Relaxed structures from a DFT study of CH2CNHC adsorbed on Co/Si-terminated CoSi(100)

They can include metastable forms and reference structures, such as a clean host or a free molecule. Learned potentials proposed many of the starting structures, and made any amorphous part.

A slab (C3Co48H3NSi48), relaxed in rev-vdW-DF2 with the first 48 atoms held:
103
Lattice="12.4992 0 0 -3.1248 9.3744 0 0 0 25" pbc="T T F"
Co 0 2.219 6
Co 6.25 2.219 6
Co 3.125 5.344 6
Co 9.374 5.344 6
Co 0 8.469 6
Co 6.25 8.469 6
Si 0.983 0 6.055
Si 7.232 0 6.055
Si 4.107 3.125 6.055
Si 10.357 3.125 6.055
Si 0.983 6.25 6.055
Si 7.232 6.25 6.055
Si 4.687 0.58 6.874
Si 10.937 0.58 6.874
Co 2.468 1.562 6.929
Co 8.718 1.562 6.929
Si 1.562 3.704 6.874
Si 7.812 3.704 6.874
Co -0.657 4.687 6.929
Co 5.593 4.687 6.929
Si -1.562 6.829 6.874
Si 4.687 6.829 6.874
Co 2.468 7.812 6.929
Co 8.718 7.812 6.929
Co 4.687 2.468 8.21
Co 10.937 2.468 8.21
Co 1.562 5.593 8.21
Co 7.812 5.593 8.21
Co -1.562 8.718 8.21
Co 4.687 8.718 8.21
Si 0.58 1.562 8.264
Si 6.829 1.562 8.264
Si 3.704 4.687 8.264
Si 9.954 4.687 8.264
Si 0.58 7.812 8.264
Si 6.829 7.812 8.264
Co 5.344 0 9.139
Co 11.594 0 9.139
Si 3.125 0.983 9.084
Si 9.374 0.983 9.084
Co 2.219 3.125 9.139
Co 8.469 3.125 9.139
Si 0 4.107 9.084
Si 6.25 4.107 9.084
Co -0.906 6.25 9.139
Co 5.344 6.25 9.139
Si 3.125 7.232 9.084
Si 9.374 7.232 9.084
Co 0.002 2.216 10.41
Co 6.263 2.218 10.419
Co 3.135 5.334 10.425
Co 9.386 5.351 10.434
Co 0.007 8.475 10.439
Co 6.252 8.459 10.413
Si 4.103 3.121 10.501
Si 10.351 3.14 10.482
Si 0.983 6.244 10.491
Si 7.235 6.251 10.509
Si -2.135 9.366 10.496
Si 4.109 9.371 10.493
Si 4.716 0.566 11.289
Si 10.921 0.577 11.275
Co 8.727 1.538 11.302
Si 1.583 3.71 11.317
Si 7.814 3.701 11.306
Co -0.64 4.678 11.301
Co 5.605 4.651 11.316
Si -1.564 6.826 11.321
Si 4.698 6.806 11.3
Co 2.496 7.77 11.303
Co 8.745 7.791 11.345
Co 2.488 1.543 11.371
Co 4.727 2.467 12.61
Co 10.952 2.52 12.595
Co 1.601 5.61 12.621
Co 7.864 5.616 12.637
Co 4.751 8.73 12.606
Si 0.548 1.662 12.668
Co -1.472 8.758 12.678
Si 0.643 7.795 12.827
Si 6.86 7.788 12.837
Si 6.869 1.556 12.851
Si 3.71 4.625 12.885
Si 9.998 4.682 12.86
Co 8.467 3.075 13.404
Co -0.922 6.238 13.443
Co 5.336 6.181 13.4
Co 2.283 9.296 13.374
Co 8.473 9.358 13.398
Si 3.331 0.872 13.55
Si 9.468 0.947 13.462
Si 0.055 4.12 13.489
Si 6.34 4.058 13.47
Si 3.241 7.162 13.456
Co 2.121 3.032 13.558
Si 9.477 7.207 13.578
C -2.409 9.183 14.282
C 2.324 1.409 15.04
N 1.224 0.559 15.303
C 2.455 2.68 15.627
H 3.453 3.105 15.75
H 0.586 0.824 16.059
H 1.707 3.024 16.349

A slab (C3Co48H3NSi48), relaxed in rev-vdW-DF2 with the first 48 atoms held:
103
Lattice="12.4992 0 0 -3.1248 9.3744 0 0 0 25" pbc="T T F"
Co 0 2.219 6
Co 6.25 2.219 6
Co 3.125 5.344 6
Co 9.374 5.344 6
Co 0 8.469 6
Co 6.25 8.469 6
Si 0.983 0 6.055
Si 7.232 0 6.055
Si 4.107 3.125 6.055
Si 10.357 3.125 6.055
Si 0.983 6.25 6.055
Si 7.232 6.25 6.055
Si 4.687 0.58 6.874
Si 10.937 0.58 6.874
Co 2.468 1.562 6.929
Co 8.718 1.562 6.929
Si 1.562 3.704 6.874
Si 7.812 3.704 6.874
Co -0.657 4.687 6.929
Co 5.593 4.687 6.929
Si -1.562 6.829 6.874
Si 4.687 6.829 6.874
Co 2.468 7.812 6.929
Co 8.718 7.812 6.929
Co 4.687 2.468 8.21
Co 10.937 2.468 8.21
Co 1.562 5.593 8.21
Co 7.812 5.593 8.21
Co -1.562 8.718 8.21
Co 4.687 8.718 8.21
Si 0.58 1.562 8.264
Si 6.829 1.562 8.264
Si 3.704 4.687 8.264
Si 9.954 4.687 8.264
Si 0.58 7.812 8.264
Si 6.829 7.812 8.264
Co 5.344 0 9.139
Co 11.594 0 9.139
Si 3.125 0.983 9.084
Si 9.374 0.983 9.084
Co 2.219 3.125 9.139
Co 8.469 3.125 9.139
Si 0 4.107 9.084
Si 6.25 4.107 9.084
Co -0.906 6.25 9.139
Co 5.344 6.25 9.139
Si 3.125 7.232 9.084
Si 9.374 7.232 9.084
Co 0.016 2.217 10.423
Co 6.259 2.229 10.434
Co 3.137 5.338 10.422
Co 9.399 5.352 10.424
Co 0.012 8.462 10.422
Co 6.255 8.465 10.411
Si 7.227 0.01 10.479
Si 4.106 3.129 10.509
Si 10.363 3.126 10.489
Si 0.985 6.241 10.497
Si 7.243 6.25 10.485
Si -2.148 9.37 10.502
Si 4.684 0.569 11.307
Si 10.956 0.583 11.307
Co 2.479 1.528 11.314
Co 8.73 1.543 11.3
Si 1.577 3.687 11.305
Si 7.828 3.688 11.297
Co -0.626 4.652 11.317
Si -1.54 6.809 11.3
Si 4.687 6.825 11.294
Co 2.476 7.786 11.304
Co 5.591 4.7 11.351
Co 8.731 7.794 11.37
Co 4.731 2.483 12.63
Co 10.973 2.49 12.604
Co 1.639 5.61 12.625
Co 7.875 5.573 12.581
Co -1.54 8.703 12.605
Co 4.705 8.731 12.584
Si 6.831 7.853 12.702
Si 0.596 7.802 12.845
Si 0.595 1.53 12.882
Si 6.862 1.531 12.85
Si 3.764 4.673 12.898
Si 9.989 4.665 12.862
Co 2.216 3.069 13.403
Co 8.458 3.07 13.423
Co -0.875 6.175 13.397
Co 2.205 9.315 13.418
Si 3.199 0.931 13.472
Si 9.438 0.964 13.463
Si 0.114 4.045 13.466
Si 6.356 4.028 13.465
Co 5.469 6.215 13.527
Si 3.201 7.204 13.451
Co 8.401 9.33 13.52
Si 9.502 7.117 13.561
C 6.394 6.739 14.866
C 8.559 7.925 15
N 7.351 7.304 15.55
C 8.949 9.174 15.529
H 0.633 0.063 15.579
H 11.434 0.291 16.27
H 7.285 7.31 16.573

A slab (C3Co48H3NSi48), relaxed in rev-vdW-DF2 with the first 48 atoms held:
103
Lattice="12.4992 0 0 -3.1248 9.3744 0 0 0 25" pbc="T T F"
Co 0 2.219 6
Co 6.25 2.219 6
Co 3.125 5.344 6
Co 9.374 5.344 6
Co 0 8.469 6
Co 6.25 8.469 6
Si 0.983 0 6.055
Si 7.232 0 6.055
Si 4.107 3.125 6.055
Si 10.357 3.125 6.055
Si 0.983 6.25 6.055
Si 7.232 6.25 6.055
Si 4.687 0.58 6.874
Si 10.937 0.58 6.874
Co 2.468 1.562 6.929
Co 8.718 1.562 6.929
Si 1.562 3.704 6.874
Si 7.812 3.704 6.874
Co -0.657 4.687 6.929
Co 5.593 4.687 6.929
Si -1.562 6.829 6.874
Si 4.687 6.829 6.874
Co 2.468 7.812 6.929
Co 8.718 7.812 6.929
Co 4.687 2.468 8.21
Co 10.937 2.468 8.21
Co 1.562 5.593 8.21
Co 7.812 5.593 8.21
Co -1.562 8.718 8.21
Co 4.687 8.718 8.21
Si 0.58 1.562 8.264
Si 6.829 1.562 8.264
Si 3.704 4.687 8.264
Si 9.954 4.687 8.264
Si 0.58 7.812 8.264
Si 6.829 7.812 8.264
Co 5.344 0 9.139
Co 11.594 0 9.139
Si 3.125 0.983 9.084
Si 9.374 0.983 9.084
Co 2.219 3.125 9.139
Co 8.469 3.125 9.139
Si 0 4.107 9.084
Si 6.25 4.107 9.084
Co -0.906 6.25 9.139
Co 5.344 6.25 9.139
Si 3.125 7.232 9.084
Si 9.374 7.232 9.084
Co 0.01 2.216 10.428
Co 6.272 2.218 10.431
Co 3.136 5.346 10.427
Co 9.38 5.34 10.43
Co -0.001 8.463 10.417
Co 6.272 8.467 10.417
Si 0.987 0.004 10.506
Si 4.111 3.134 10.498
Si 10.355 3.129 10.494
Si 0.978 6.247 10.495
Si 7.237 6.251 10.487
Si 4.118 9.357 10.456
Si 4.677 0.55 11.288
Si 10.946 0.58 11.304
Co 2.489 1.537 11.323
Co 8.745 1.542 11.296
Si 1.568 3.701 11.294
Si 7.797 3.698 11.346
Co -0.65 4.663 11.312
Co 5.605 4.682 11.33
Si -1.559 6.825 11.306
Si 4.684 6.823 11.293
Co 2.473 7.795 11.309
Co 8.742 7.795 11.31
Co 4.728 2.416 12.575
Co 10.966 2.495 12.623
Co 1.602 5.618 12.612
Co 7.874 5.649 12.617
Co 4.734 8.734 12.584
Co -1.499 8.753 12.644
Si 6.885 1.443 12.693
Si 0.605 7.801 12.844
Si 6.869 7.837 12.832
Si 0.606 1.565 12.853
Si 9.961 4.65 12.854
Si 3.749 4.702 12.89
Co 2.222 3.096 13.375
Co -0.922 6.195 13.404
Co 5.292 6.321 13.436
Co 2.244 9.27 13.435
Co 8.47 9.338 13.409
Si 9.469 0.94 13.486
Co 8.428 3.05 13.474
Si 0.1 4.071 13.461
Si 3.189 7.199 13.496
Si 9.477 7.209 13.473
Si 3.164 0.952 13.639
Si 6.325 4.391 13.603
C 6.3 2.622 14.068
C 5.031 0.836 15.028
N 5.697 2.01 15.214
C 3.732 0.691 15.639
H 0.263 9.045 15.835
H 5.389 2.636 15.966
H 3.393 1.432 16.379

A slab (C3Co48H3NSi48), relaxed in rev-vdW-DF2 with the first 48 atoms held:
103
Lattice="12.4992 0 0 -3.1248 9.3744 0 0 0 25" pbc="T T F"
Co 0 2.219 6
Co 6.25 2.219 6
Co 3.125 5.344 6
Co 9.374 5.344 6
Co 0 8.469 6
Co 6.25 8.469 6
Si 0.983 0 6.055
Si 7.232 0 6.055
Si 4.107 3.125 6.055
Si 10.357 3.125 6.055
Si 0.983 6.25 6.055
Si 7.232 6.25 6.055
Si 4.687 0.58 6.874
Si 10.937 0.58 6.874
Co 2.468 1.562 6.929
Co 8.718 1.562 6.929
Si 1.562 3.704 6.874
Si 7.812 3.704 6.874
Co -0.657 4.687 6.929
Co 5.593 4.687 6.929
Si -1.562 6.829 6.874
Si 4.687 6.829 6.874
Co 2.468 7.812 6.929
Co 8.718 7.812 6.929
Co 4.687 2.468 8.21
Co 10.937 2.468 8.21
Co 1.562 5.593 8.21
Co 7.812 5.593 8.21
Co -1.562 8.718 8.21
Co 4.687 8.718 8.21
Si 0.58 1.562 8.264
Si 6.829 1.562 8.264
Si 3.704 4.687 8.264
Si 9.954 4.687 8.264
Si 0.58 7.812 8.264
Si 6.829 7.812 8.264
Co 5.344 0 9.139
Co 11.594 0 9.139
Si 3.125 0.983 9.084
Si 9.374 0.983 9.084
Co 2.219 3.125 9.139
Co 8.469 3.125 9.139
Si 0 4.107 9.084
Si 6.25 4.107 9.084
Co -0.906 6.25 9.139
Co 5.344 6.25 9.139
Si 3.125 7.232 9.084
Si 9.374 7.232 9.084
Co 0.016 2.213 10.434
Co 6.262 2.216 10.429
Co 3.131 5.338 10.428
Co 9.385 5.351 10.429
Co 0.021 8.466 10.417
Co 6.254 8.461 10.417
Si 7.236 -0.001 10.499
Si 4.107 3.128 10.493
Si 10.361 3.14 10.496
Si 7.23 6.246 10.5
Si 0.987 6.25 10.486
Si -2.131 9.351 10.452
Si 4.701 0.576 11.301
Si 10.935 0.56 11.3
Co 2.497 1.535 11.296
Co 8.74 1.54 11.309
Si 1.547 3.699 11.335
Si 7.82 3.695 11.305
Co -0.646 4.683 11.332
Co 5.604 4.659 11.315
Si -1.569 6.824 11.297
Si 4.691 6.818 11.305
Co 2.491 7.789 11.308
Co 8.719 7.804 11.327
Co 4.72 2.489 12.619
Co 10.985 2.458 12.593
Co 1.625 5.644 12.614
Co 7.855 5.601 12.62
Co -1.521 8.735 12.584
Co 4.751 8.744 12.628
Si 0.611 1.434 12.661
Si 6.86 1.557 12.849
Si 0.616 7.831 12.825
Si 3.716 4.647 12.856
Si 9.996 4.698 12.895
Si 6.862 7.776 12.852
Co 2.19 3.038 13.439
Co 8.475 3.07 13.412
Co 5.329 6.189 13.404
Co -0.961 6.325 13.444
Co 2.224 9.33 13.403
Si 3.225 0.927 13.474
Si 9.461 0.947 13.478
Si 6.347 4.062 13.472
Si 3.229 7.201 13.474
Si 9.432 7.209 13.508
Co 8.466 9.278 13.488
Si 0.069 4.386 13.592
C 0.101 2.615 14.073
C 11.653 0.719 15.246
N -0.263 1.988 15.261
H -0.345 2.556 16.109
C 11.117 0.232 16.398
H 7.496 8.638 16.416
H 11.182 0.78 17.346

A slab (C3Co48H3NSi48), relaxed in rev-vdW-DF2 with the first 48 atoms held:
103
Lattice="12.4992 0 0 -3.1248 9.3744 0 0 0 25" pbc="T T F"
Co 0 2.219 6
Co 6.25 2.219 6
Co 3.125 5.344 6
Co 9.374 5.344 6
Co 0 8.469 6
Co 6.25 8.469 6
Si 0.983 0 6.055
Si 7.232 0 6.055
Si 4.107 3.125 6.055
Si 10.357 3.125 6.055
Si 0.983 6.25 6.055
Si 7.232 6.25 6.055
Si 4.687 0.58 6.874
Si 10.937 0.58 6.874
Co 2.468 1.562 6.929
Co 8.718 1.562 6.929
Si 1.562 3.704 6.874
Si 7.812 3.704 6.874
Co -0.657 4.687 6.929
Co 5.593 4.687 6.929
Si -1.562 6.829 6.874
Si 4.687 6.829 6.874
Co 2.468 7.812 6.929
Co 8.718 7.812 6.929
Co 4.687 2.468 8.21
Co 10.937 2.468 8.21
Co 1.562 5.593 8.21
Co 7.812 5.593 8.21
Co -1.562 8.718 8.21
Co 4.687 8.718 8.21
Si 0.58 1.562 8.264
Si 6.829 1.562 8.264
Si 3.704 4.687 8.264
Si 9.954 4.687 8.264
Si 0.58 7.812 8.264
Si 6.829 7.812 8.264
Co 5.344 0 9.139
Co 11.594 0 9.139
Si 3.125 0.983 9.084
Si 9.374 0.983 9.084
Co 2.219 3.125 9.139
Co 8.469 3.125 9.139
Si 0 4.107 9.084
Si 6.25 4.107 9.084
Co -0.906 6.25 9.139
Co 5.344 6.25 9.139
Si 3.125 7.232 9.084
Si 9.374 7.232 9.084
Co -0.002 2.212 10.424
Co 6.271 2.217 10.433
Co 3.132 5.337 10.421
Co 9.381 5.347 10.436
Co 0.012 8.472 10.422
Co 6.249 8.463 10.417
Si 7.233 0 10.502
Si 4.116 3.135 10.482
Si 10.354 3.13 10.505
Si 0.98 6.247 10.486
Si 7.228 6.247 10.504
Si -2.136 9.366 10.469
Si 4.708 0.567 11.303
Si 10.918 0.584 11.276
Co 8.754 1.542 11.319
Co 2.528 1.555 11.301
Si 1.565 3.691 11.339
Si 7.82 3.696 11.315
Co -0.658 4.657 11.339
Co 5.609 4.658 11.312
Si -1.574 6.825 11.299
Si 4.686 6.809 11.304
Co 2.484 7.781 11.308
Co 8.703 7.812 11.335
Si 0.682 1.522 12.635
Co 4.728 2.49 12.602
Co 1.587 5.601 12.591
Co 7.857 5.606 12.633
Co -1.529 8.744 12.589
Co 4.725 8.722 12.624
Co 11.04 2.443 12.743
Si 6.849 1.559 12.845
Si 0.617 7.81 12.848
Si 3.705 4.633 12.86
Si 9.986 4.687 12.895
Si 6.854 7.78 12.873
Co 8.463 3.07 13.435
Co 5.319 6.185 13.4
Co -0.948 6.281 13.402
Co 2.224 9.318 13.4
Co 8.465 9.373 13.43
Si 3.247 0.921 13.5
Si 9.374 0.927 13.493
Co 2.22 2.958 13.543
Si 6.332 4.069 13.478
Si 3.201 7.164 13.473
Si 9.435 7.23 13.499
Si 0.015 4.234 13.572
C 11.653 1.551 14.344
C 0.681 3.235 15.009
N -0.113 2.095 15.337
C 1.959 3.444 15.563
H 2.341 4.463 15.644
H 0.231 1.477 16.079
H 2.347 2.74 16.306
